Relaxed surfaces of Ba10Ni5Ta4O30 (R-3m)

Miller indices refer to the conventional cell with roughly a = 5.8 Å, c = 71.8 Å. A slab's termination, or an adsorbate's site, needn't be the most stable one. Unless it was free, the lattice is the bulk crystal's, which may come from another functional.

A (0001) slab (10 Ba, 5 Ni, 30 O and 4 Ta atoms), relaxed in r2SCAN+U:
49
Lattice="5.7641 0 0 -2.8821 4.9919 0 0 0 38.2251" pbc="T T F"
Ba 0 0 8.12
O -1.415 2.511 8.468
O 1.415 2.511 8.468
O 0 4.961 8.468
Ta 0 3.328 9.32
Ba 2.882 1.664 10.53
O 0 1.661 10.779
O -1.443 4.161 10.779
O 1.443 4.161 10.779
Ta 0 0 11.752
O 1.28 0.739 13.185
O 4.484 0.739 13.185
O 2.882 3.514 13.185
Ba 0 3.328 13.344
Ni 0 0 14.348
O 0 1.445 15.544
Ba 2.882 1.664 15.487
O -1.631 4.269 15.544
O 1.631 4.269 15.544
Ni 0 0 16.735
O 1.25 0.722 17.923
O 4.514 0.722 17.923
Ba 0 3.328 17.935
O 2.882 3.548 17.923
Ni 0 0 19.113
O 0 1.444 20.302
Ba 2.882 1.664 20.29
O -1.632 4.27 20.302
O 1.632 4.27 20.302
Ni 0 0 21.49
O 1.251 0.722 22.681
O 4.513 0.722 22.681
Ba 0 3.328 22.738
O 2.882 3.547 22.681
Ni 0 0 23.877
Ba 2.882 1.664 24.881
O 0 1.478 25.04
O -1.602 4.253 25.04
O 1.602 4.253 25.04
Ta 0 0 26.473
O 1.439 0.831 27.446
O 4.325 0.831 27.446
O 2.882 3.33 27.446
Ba 0 3.328 27.695
Ta 2.882 1.664 28.905
O 2.882 0.031 29.757
O 1.468 2.481 29.757
O 4.297 2.481 29.757
Ba 0 0 30.105

A (01-12) slab (30 Ba, 15 Ni, 90 O and 12 Ta atoms), relaxed in r2SCAN+U:
147
Lattice="5.7641 0 0 0 24.1975 0 0 0 31.3184" pbc="T T F"
Ba 0 15.767 8.144
O 2.882 15.346 8.162
Ba 0 20.246 8.949
O 2.882 20.263 8.907
O 0 13.425 9.128
Ba 2.882 12.38 9.202
O 1.571 17.796 9.248
O 4.193 17.796 9.248
Ba 0 0.702 9.613
O 2.882 0.749 9.565
O 1.43 10.301 9.671
O 4.334 10.301 9.671
Ta 2.882 16.29 9.778
Ba 0 5.231 10.042
O 2.882 5.459 9.996
O 1.601 22.506 9.979
O 4.163 22.506 9.979
Ni 2.882 18.865 10.125
Ta 0 9.423 10.389
O 1.6 3.013 10.539
O 4.164 3.013 10.539
Ni 2.882 21.243 10.481
O 1.387 15.354 10.591
O 4.377 15.354 10.591
O 1.344 7.746 10.816
O 4.42 7.746 10.816
Ni 2.882 23.59 10.814
Ta 0 13.738 10.974
O 1.628 19.944 11.017
O 4.136 19.944 11.017
Ni 2.882 1.776 11.095
Ni 2.882 4.156 11.337
Ta 2.882 6.82 11.458
O 2.882 17.559 11.475
O 1.443 12.734 11.572
O 4.321 12.734 11.572
O 1.627 0.493 11.687
O 4.137 0.493 11.687
Ba 0 17.571 11.723
O 0 9.993 12.131
O 2.882 22.212 12.103
O 1.606 5.254 12.165
O 4.159 5.254 12.165
Ba 2.882 10.483 12.21
Ba 0 22.13 12.352
O 2.882 2.817 12.666
Ba 0 2.726 12.91
Ba 2.882 14.676 12.902
O 0 14.697 13.007
O 2.882 7.527 13.284
Ba 0 7.542 13.399
Ba 2.882 19.436 13.575
O 0 19.456 13.787
Ba 2.882 0.056 14.188
Ba 0 11.784 14.15
O 1.275 16.998 14.199
O 4.49 16.998 14.199
O 2.882 12.384 14.261
O 0 24.185 14.375
O 1.447 9.539 14.629
O 4.317 9.539 14.629
Ba 2.882 4.677 14.675
Ta 0 15.478 14.762
O 1.25 21.726 14.808
O 4.514 21.726 14.808
O 0 4.695 14.922
Ni 0 18.075 15.068
Ta 2.882 8.556 15.261
O 1.25 2.271 15.396
O 4.514 2.271 15.396
Ni 0 20.455 15.367
O 1.459 14.48 15.523
O 4.305 14.48 15.523
Ni 0 22.824 15.659
O 1.459 6.971 15.795
O 4.305 6.971 15.795
O 1.25 19.181 15.922
O 4.514 19.181 15.922
Ni 0 0.997 15.951
Ta 2.882 12.895 16.058
Ni 0 3.376 16.251
O 0 16.756 16.397
O 1.25 23.923 16.51
O 4.514 23.923 16.51
Ta 0 5.973 16.557
Ba 2.882 16.775 16.643
O 1.447 11.912 16.689
O 4.317 11.912 16.689
O 0 21.463 16.943
O 1.275 4.453 17.119
O 4.49 4.453 17.119
O 2.882 9.067 17.057
Ba 2.882 21.395 17.13
Ba 0 9.667 17.168
O 0 1.995 17.532
Ba 2.882 2.015 17.744
Ba 0 13.909 17.919
O 2.882 13.925 18.035
O 0 6.754 18.311
Ba 2.882 6.775 18.416
Ba 0 18.725 18.408
O 2.882 18.634 18.652
Ba 0 23.519 18.967
Ba 2.882 10.968 19.108
O 0 11.458 19.188
O 1.606 16.197 19.153
O 4.159 16.197 19.153
O 2.882 23.437 19.216
Ba 0 3.88 19.595
O 1.627 20.958 19.631
O 4.137 20.958 19.631
O 1.443 8.717 19.746
O 4.321 8.717 19.746
O 2.882 3.893 19.843
Ta 2.882 14.632 19.861
Ni 2.882 17.296 19.982
Ni 2.882 19.675 20.223
O 1.628 1.507 20.301
O 4.136 1.507 20.301
Ta 0 7.714 20.344
O 1.344 13.705 20.502
O 4.42 13.705 20.502
Ni 2.882 22.059 20.504
O 1.387 6.097 20.728
O 4.377 6.097 20.728
Ni 2.882 0.209 20.837
O 1.6 18.439 20.779
O 4.164 18.439 20.779
Ta 0 12.028 20.929
Ni 2.882 2.587 21.194
O 2.882 15.993 21.322
Ba 0 16.221 21.276
O 1.601 23.143 21.34
O 4.163 23.143 21.34
Ta 2.882 5.161 21.54
O 1.43 11.15 21.647
O 4.334 11.15 21.647
Ba 0 20.749 21.705
O 2.882 20.702 21.753
O 1.571 3.656 22.07
O 4.193 3.656 22.07
Ba 2.882 9.072 22.117
O 0 8.026 22.19
Ba 0 1.205 22.369
O 2.882 1.188 22.411
Ba 0 5.684 23.174
O 2.882 6.106 23.157

A (10-11) slab (30 Ba, 15 Ni, 90 O and 12 Ta atoms), relaxed in r2SCAN+U:
147
Lattice="5.7641 0 0 -2.8821 24.0253 0 0 0 32.1928" pbc="T T F"
O 1.45 10.602 7.98
O 4.314 10.602 7.98
Ta 2.882 9.863 8.777
O 0 5.875 9.233
Ba 2.882 5.665 9.306
O 1.524 8.301 9.615
O 4.241 8.301 9.615
O 0 1.154 9.719
Ba 2.882 1.148 9.764
Ba 0 11.136 9.982
O 2.882 20.435 9.995
Ba 0 20.464 10.025
Ba 0 15.89 10.131
O 1.282 3.571 10.235
O 4.483 3.571 10.235
O 2.882 15.461 10.251
Ta 0 7.486 10.411
O 2.882 10.84 10.356
O -1.602 22.855 10.601
O 1.602 22.855 10.601
Ni 0 4.847 10.797
O -1.568 18.073 10.822
O 1.568 18.073 10.822
Ni 0 2.461 11.019
Ni 0 0.061 11.206
Ni 2.882 21.713 11.341
O 1.278 6.084 11.4
O 4.486 6.084 11.4
Ni 2.882 19.305 11.464
O 0 13.688 11.614
Ta 2.882 16.716 11.636
O 1.254 1.313 11.846
O 4.51 1.313 11.846
Ba 2.882 12.934 11.953
O 0 8.547 12.069
Ba 2.882 8.666 12.113
O -1.63 20.539 12.12
O 1.63 20.539 12.12
O 0 3.79 12.36
Ba 2.882 3.808 12.61
O -1.391 15.92 12.609
O 1.391 15.92 12.609
O 2.882 22.982 12.738
O 1.443 10.851 12.89
O 4.321 10.851 12.89
Ba 0 23.011 12.994
O 2.882 18.286 13.051
Ba 0 18.379 13.283
Ta 0 14.463 13.365
Ta 0 10.025 13.687
Ba 0 6.081 13.949
O 2.882 6.172 14.186
O -1.424 13.611 14.191
O 1.424 13.611 14.191
Ba 0 1.451 14.378
O 2.882 1.437 14.575
O 1.427 8.591 14.597
O 4.337 8.591 14.597
Ba 2.882 20.602 14.716
O 0 20.684 14.916
O 1.633 3.881 15.131
O 4.131 3.881 15.131
Ba 2.882 15.8 15.053
O 0 15.861 15.088
O 0 10.912 15.344
Ba 2.882 11.523 15.322
Ta 2.882 7.749 15.522
O -1.248 23.125 15.477
O 1.248 23.125 15.477
Ni 2.882 5.136 15.75
O -1.275 18.35 15.809
O 1.275 18.35 15.809
Ni 2.882 2.736 15.923
Ni 2.882 0.346 16.096
Ni 0 21.981 16.27
O 1.608 6.367 16.384
O 4.157 6.367 16.384
Ni 0 19.581 16.443
O 1.634 1.592 16.716
O 4.131 1.592 16.716
Ta 0 16.968 16.671
O 2.882 13.805 16.849
Ba 0 13.194 16.871
Ba 0 8.916 17.14
O 2.882 8.856 17.105
O -1.249 20.836 17.062
O 1.249 20.836 17.062
O 2.882 4.033 17.276
Ba 0 4.115 17.477
O -1.455 16.126 17.596
O 1.455 16.126 17.596
O 0 23.28 17.618
Ba 2.882 23.266 17.815
O 1.458 11.106 18.002
O 4.306 11.106 18.002
O 0 18.544 18.006
Ba 2.882 18.636 18.244
Ta 2.882 14.692 18.505
Ta 2.882 10.254 18.828
Ba 2.882 6.337 18.909
O 0 6.431 19.142
Ba 2.882 1.705 19.198
O -1.439 13.866 19.302
O 1.439 13.866 19.302
O 0 1.734 19.455
O 1.491 8.797 19.584
O 4.273 8.797 19.584
Ba 0 20.909 19.582
O 2.882 20.927 19.832
O 1.252 4.178 20.073
O 4.512 4.178 20.073
Ba 0 16.05 20.08
O 2.882 16.17 20.124
Ba 0 11.782 20.24
O -1.628 23.404 20.347
O 1.628 23.404 20.347
Ta 0 8 20.557
O 2.882 11.029 20.579
Ni 0 5.412 20.729
O -1.604 18.633 20.793
O 1.604 18.633 20.793
Ni 0 3.004 20.852
Ni 0 0.631 20.987
Ni 2.882 22.256 21.174
O 1.314 6.644 21.371
O 4.45 6.644 21.371
Ni 2.882 19.87 21.396
O 1.28 1.862 21.592
O 4.484 1.862 21.592
O 0 13.877 21.836
Ta 2.882 17.231 21.782
O 0 9.256 21.942
O -1.6 21.146 21.958
O 1.6 21.146 21.958
Ba 2.882 8.827 22.062
O 0 4.282 22.198
Ba 2.882 4.252 22.167
Ba 2.882 13.58 22.211
Ba 0 23.569 22.429
O 2.882 23.563 22.474
O -1.359 16.416 22.577
O 1.359 16.416 22.577
Ba 0 19.052 22.886
O 2.882 18.841 22.959
Ta 0 14.854 23.415
O -1.432 14.115 24.213
O 1.432 14.115 24.213

A (1 0 -1 10) slab (30 Ba, 15 Ni, 90 O and 12 Ta atoms), relaxed in r2SCAN+U:
147
Lattice="5.7641 0 0 0 29.1774 0 0 0 28.2755" pbc="T T F"
O 0 19.56 7.232
O 2.882 3.931 8.172
Ba 2.882 17.965 8.267
O 0.696 27.678 8.418
O 5.068 27.678 8.418
Ba 0 3.304 8.498
Ni 0 25.994 8.459
O 1.488 12.621 8.63
O 4.276 12.621 8.63
Ni 2.882 5.707 8.704
O 2.882 7.435 8.833
Ta 0 20.26 8.9
O 1.314 24.743 8.948
O 4.45 24.743 8.948
O 0 22.148 9.245
Ba 2.882 10.433 9.301
Ba 2.882 22.443 9.358
O 0 10.295 9.471
Ba 0 7.449 9.635
Ta 0 12.408 9.66
O 1.524 19.667 9.744
O 4.24 19.667 9.744
O 1.58 5.098 9.878
O 4.184 5.098 9.878
O 1.461 16.531 9.873
O 4.303 16.531 9.873
Ni 2.882 3.681 10.041
O 1.626 2.312 10.197
O 4.138 2.312 10.197
Ba 2.882 14.235 10.242
Ta 0 24.181 10.304
O 0 14.137 10.649
Ba 2.882 26.143 10.821
Ta 0 16.242 10.984
Ba 0 28.715 11.087
O 2.882 29.035 11.059
O 0 25.84 11.167
Ni 0 10.267 11.327
O 1.28 11.591 11.257
O 4.484 11.591 11.257
O 1.485 23.482 11.422
O 4.279 23.482 11.422
Ni 2.882 1.694 11.463
O 1.257 8.837 11.476
O 4.507 8.837 11.476
O 2.882 3.534 11.908
O 0 17.876 11.917
Ba 2.882 18.419 11.851
O 2.882 21.156 12.024
Ba 2.882 6.374 12.199
O 0 6.514 12.271
Ba 0 3.4 12.377
Ba 0 20.753 12.372
O 1.442 15.571 12.603
O 4.322 15.571 12.603
O 1.638 1.15 12.749
O 4.126 1.15 12.749
Ni 0 8.332 12.749
Ta 2.882 22.795 12.88
Ni 2.882 28.907 12.92
O 1.614 27.546 13.002
O 4.15 27.546 13.002
O 0 10.132 13.22
Ba 2.882 10.381 13.216
Ba 0 13.067 13.255
O 2.882 13.208 13.471
O 2.882 25.026 13.54
Ba 0 24.826 13.734
Ta 2.882 15.249 13.809
O 1.257 7.778 14.03
O 4.507 7.778 14.03
Ni 0 6.403 14.138
O 1.459 22.586 14.084
O 4.305 22.586 14.084
O 1.257 5.028 14.246
O 4.507 5.028 14.246
O 1.459 19.398 14.192
O 4.305 19.398 14.192
Ba 0 17.157 14.542
Ta 2.882 26.734 14.467
O 2.882 16.958 14.736
O 2.882 28.776 14.805
Ba 0 28.916 15.021
Ba 2.882 2.424 15.059
O 0 2.674 15.055
O 1.614 14.437 15.273
O 4.15 14.437 15.273
Ni 2.882 13.076 15.356
Ta 2.882 19.188 15.395
Ni 0 4.474 15.526
O 1.638 11.656 15.526
O 4.126 11.656 15.526
O 1.442 26.412 15.672
O 4.322 26.412 15.672
Ba 0 9.406 15.898
Ba 0 21.23 15.904
O 0 6.292 16.005
Ba 2.882 6.432 16.077
O 2.882 20.827 16.252
O 2.882 9.272 16.368
Ba 2.882 23.564 16.424
O 0 24.107 16.358
O 1.257 3.969 16.799
O 4.507 3.969 16.799
Ni 2.882 11.112 16.812
Ni 0 2.539 16.949
O 1.485 18.501 16.853
O 4.279 18.501 16.853
O 1.28 1.214 17.019
O 4.484 1.214 17.019
O 0 16.143 17.108
O 2.882 12.949 17.217
Ba 0 13.268 17.188
Ta 0 25.742 17.291
Ba 2.882 15.84 17.454
O 0 27.846 17.627
Ta 0 17.802 17.972
Ba 2.882 27.749 18.033
O 1.626 10.494 18.078
O 4.138 10.494 18.078
Ni 2.882 9.125 18.234
O 1.58 7.708 18.398
O 4.184 7.708 18.398
O 1.461 25.453 18.402
O 4.303 25.453 18.402
O 1.524 22.317 18.531
O 4.24 22.317 18.531
Ta 0 0.397 18.615
Ba 0 5.357 18.64
O 0 2.511 18.805
Ba 2.882 19.541 18.917
Ba 2.882 2.373 18.974
O 0 19.836 19.031
O 1.314 17.241 19.328
O 4.45 17.241 19.328
O 2.882 5.371 19.443
Ta 0 21.723 19.376
O 1.488 0.185 19.645
O 4.276 0.185 19.645
Ni 2.882 7.099 19.571
Ba 0 9.502 19.778
Ni 0 15.99 19.816
O 0.696 14.305 19.858
O 5.068 14.305 19.858
Ba 2.882 24.018 20.008
O 2.882 8.875 20.103
O 0 22.423 21.043
